Relaxed surfaces of Pb2Ra3O3 (P4/nmm)

Miller indices refer to the conventional cell with roughly a = 4.0 Å, c = 74.3 Å. A slab's termination, or an adsorbate's site, needn't be the most stable one. Unless it was free, the lattice is the bulk crystal's, which may come from another functional.

A (001) slab (18 O, 12 Pb and 18 Ra atoms), relaxed in RPBE with the first 40 atoms held:
48
Lattice="4.137 0 0 0 4.137 0 0 0 88.6355" pbc="T T F"
Pb 1.034 1.034 13.561
Pb 3.103 3.103 15.316
Pb 1.034 1.034 17.246
Pb 3.103 3.103 19.115
Pb 1.034 1.034 21.076
Pb 3.103 3.103 22.994
Pb 1.034 1.034 24.905
Pb 3.103 3.103 26.823
Pb 1.034 1.034 28.784
Pb 3.103 3.103 30.653
Pb 1.034 1.034 32.583
Pb 3.103 3.103 34.338
Ra 1.034 1.034 37.043
O 3.103 3.103 37.198
O 1.034 1.034 39.871
Ra 3.103 3.103 39.939
Ra 1.034 1.034 42.868
O 3.103 3.103 42.905
O 1.034 1.034 45.746
Ra 3.103 3.103 45.767
Ra 1.034 1.034 48.684
O 3.103 3.103 48.697
O 1.034 1.034 51.582
Ra 3.103 3.103 51.589
Ra 1.034 1.034 54.501
O 3.103 3.103 54.505
O 1.034 1.034 57.405
Ra 3.103 3.103 57.408
Ra 1.034 1.034 60.318
O 3.103 3.103 60.32
O 1.034 1.034 63.224
Ra 3.103 3.103 63.226
Ra 1.034 1.034 66.136
O 3.103 3.103 66.139
O 1.034 1.034 69.039
Ra 3.103 3.103 69.043
Ra 1.034 1.034 71.955
O 3.103 3.103 71.962
O 1.034 1.034 74.847
Ra 3.103 3.103 74.86
Ra 1.034 1.034 7.856
O 3.103 3.103 8.107
O 1.034 1.034 10.452
Ra 3.103 3.103 10.714
Ra 1.034 1.034 77.837
O 3.103 3.103 77.958
O 1.034 1.034 80.499
Ra 3.103 3.103 80.68

A (001) slab with H added as an adsorbate (1 H, 36 O, 24 Pb and 36 Ra atoms), relaxed in RPBE with the first 88 atoms held:
97
Lattice="4.137 4.137 0 -4.137 4.137 0 0 0 88.6355" pbc="T T F"
Ra -1.034 3.103 6.706
Ra 3.103 3.103 6.706
O 1.034 1.034 6.887
O 1.034 5.171 6.887
O -1.034 3.103 9.427
O 3.103 3.103 9.427
Ra 1.034 1.034 9.548
Ra 1.034 5.171 9.548
O 1.034 1.034 12.538
Ra -1.034 3.103 12.526
Ra 3.103 3.103 12.526
O 1.034 5.171 12.538
Ra 1.034 1.034 15.431
O -1.034 3.103 15.423
O 3.103 3.103 15.423
Ra 1.034 5.171 15.431
O 1.034 1.034 18.347
Ra -1.034 3.103 18.342
Ra 3.103 3.103 18.342
O 1.034 5.171 18.347
Ra 1.034 1.034 21.25
O -1.034 3.103 21.247
O 3.103 3.103 21.247
Ra 1.034 5.171 21.25
O 1.034 1.034 24.162
Ra -1.034 3.103 24.16
Ra 3.103 3.103 24.16
O 1.034 5.171 24.162
Ra 1.034 1.034 27.067
O -1.034 3.103 27.065
O 3.103 3.103 27.065
Ra 1.034 5.171 27.067
O 1.034 1.034 29.98
Ra -1.034 3.103 29.977
Ra 3.103 3.103 29.977
O 1.034 5.171 29.98
Ra 1.034 1.034 32.885
O -1.034 3.103 32.88
O 3.103 3.103 32.88
Ra 1.034 5.171 32.885
O 1.034 1.034 35.804
Ra -1.034 3.103 35.796
Ra 3.103 3.103 35.796
O 1.034 5.171 35.804
Ra 1.034 1.034 38.701
O -1.034 3.103 38.689
O 3.103 3.103 38.689
Ra 1.034 5.171 38.701
O 1.034 1.034 41.64
Ra -1.034 3.103 41.618
Ra 3.103 3.103 41.618
O 1.034 5.171 41.64
Ra 1.034 1.034 44.517
O -1.034 3.103 44.48
O 3.103 3.103 44.48
Ra 1.034 5.171 44.517
Ra -1.034 3.103 47.447
Ra 3.103 3.103 47.447
O 1.034 1.034 47.514
O 1.034 5.171 47.514
O -1.034 3.103 50.188
O 3.103 3.103 50.188
Ra 1.034 1.034 50.342
Ra 1.034 5.171 50.342
Pb -1.034 3.103 53.048
Pb 3.103 3.103 53.048
Pb 1.034 1.034 54.802
Pb 1.034 5.171 54.802
Pb -1.034 3.103 56.732
Pb 3.103 3.103 56.732
Pb 1.034 1.034 58.601
Pb 1.034 5.171 58.601
Pb -1.034 3.103 60.563
Pb 3.103 3.103 60.563
Pb 1.034 1.034 62.48
Pb 1.034 5.171 62.48
Pb -1.034 3.103 64.392
Pb 3.103 3.103 64.392
Pb 1.034 1.034 66.309
Pb 1.034 5.171 66.309
Pb -1.034 3.103 68.271
Pb 3.103 3.103 68.271
Pb 1.034 1.034 70.14
Pb 1.034 5.171 70.14
Pb -1.034 3.103 72.069
Pb 3.103 3.103 72.069
Pb 1.034 1.034 73.824
Pb 1.034 5.171 73.824
Ra -1.034 3.2 76.741
Ra -1.034 7.137 77.38
O -2.907 4.649 77.855
O 0.838 4.649 77.855
O 3.103 3.139 80.039
Ra -3.108 4.864 80.319
Ra 1.04 4.864 80.319
O -1.034 2.853 80.957
H -1.034 2.806 81.93

A (001) slab (36 O, 24 Pb and 36 Ra atoms), relaxed in RPBE with the first 88 atoms held:
96
Lattice="4.137 4.137 0 -4.137 4.137 0 0 0 88.6355" pbc="T T F"
Ra -1.034 3.103 6.706
Ra 3.103 3.103 6.706
O 1.034 1.034 6.887
O 1.034 5.171 6.887
O -1.034 3.103 9.427
O 3.103 3.103 9.427
Ra 1.034 1.034 9.548
Ra 1.034 5.171 9.548
O 1.034 1.034 12.538
Ra -1.034 3.103 12.526
Ra 3.103 3.103 12.526
O 1.034 5.171 12.538
Ra 1.034 1.034 15.431
O -1.034 3.103 15.423
O 3.103 3.103 15.423
Ra 1.034 5.171 15.431
O 1.034 1.034 18.347
Ra -1.034 3.103 18.342
Ra 3.103 3.103 18.342
O 1.034 5.171 18.347
Ra 1.034 1.034 21.25
O -1.034 3.103 21.247
O 3.103 3.103 21.247
Ra 1.034 5.171 21.25
O 1.034 1.034 24.162
Ra -1.034 3.103 24.16
Ra 3.103 3.103 24.16
O 1.034 5.171 24.162
Ra 1.034 1.034 27.067
O -1.034 3.103 27.065
O 3.103 3.103 27.065
Ra 1.034 5.171 27.067
O 1.034 1.034 29.98
Ra -1.034 3.103 29.977
Ra 3.103 3.103 29.977
O 1.034 5.171 29.98
Ra 1.034 1.034 32.885
O -1.034 3.103 32.88
O 3.103 3.103 32.88
Ra 1.034 5.171 32.885
O 1.034 1.034 35.804
Ra -1.034 3.103 35.796
Ra 3.103 3.103 35.796
O 1.034 5.171 35.804
Ra 1.034 1.034 38.701
O -1.034 3.103 38.689
O 3.103 3.103 38.689
Ra 1.034 5.171 38.701
O 1.034 1.034 41.64
Ra -1.034 3.103 41.618
Ra 3.103 3.103 41.618
O 1.034 5.171 41.64
Ra 1.034 1.034 44.517
O -1.034 3.103 44.48
O 3.103 3.103 44.48
Ra 1.034 5.171 44.517
Ra -1.034 3.103 47.447
Ra 3.103 3.103 47.447
O 1.034 1.034 47.514
O 1.034 5.171 47.514
O -1.034 3.103 50.188
O 3.103 3.103 50.188
Ra 1.034 1.034 50.342
Ra 1.034 5.171 50.342
Pb -1.034 3.103 53.048
Pb 3.103 3.103 53.048
Pb 1.034 1.034 54.802
Pb 1.034 5.171 54.802
Pb -1.034 3.103 56.732
Pb 3.103 3.103 56.732
Pb 1.034 1.034 58.601
Pb 1.034 5.171 58.601
Pb -1.034 3.103 60.563
Pb 3.103 3.103 60.563
Pb 1.034 1.034 62.48
Pb 1.034 5.171 62.48
Pb -1.034 3.103 64.392
Pb 3.103 3.103 64.392
Pb 1.034 1.034 66.309
Pb 1.034 5.171 66.309
Pb -1.034 3.103 68.271
Pb 3.103 3.103 68.271
Pb 1.034 1.034 70.14
Pb 1.034 5.171 70.14
Pb -1.034 3.103 72.069
Pb 3.103 3.103 72.069
Pb 1.034 1.034 73.824
Pb 1.034 5.171 73.824
Ra -1.034 3.104 76.708
Ra 3.103 3.105 76.708
O -3.101 5.167 76.982
O 1.033 5.167 76.982
O -1.034 3.107 79.31
O -1.034 7.237 79.309
Ra -3.101 5.166 79.567
Ra 1.032 5.166 79.567
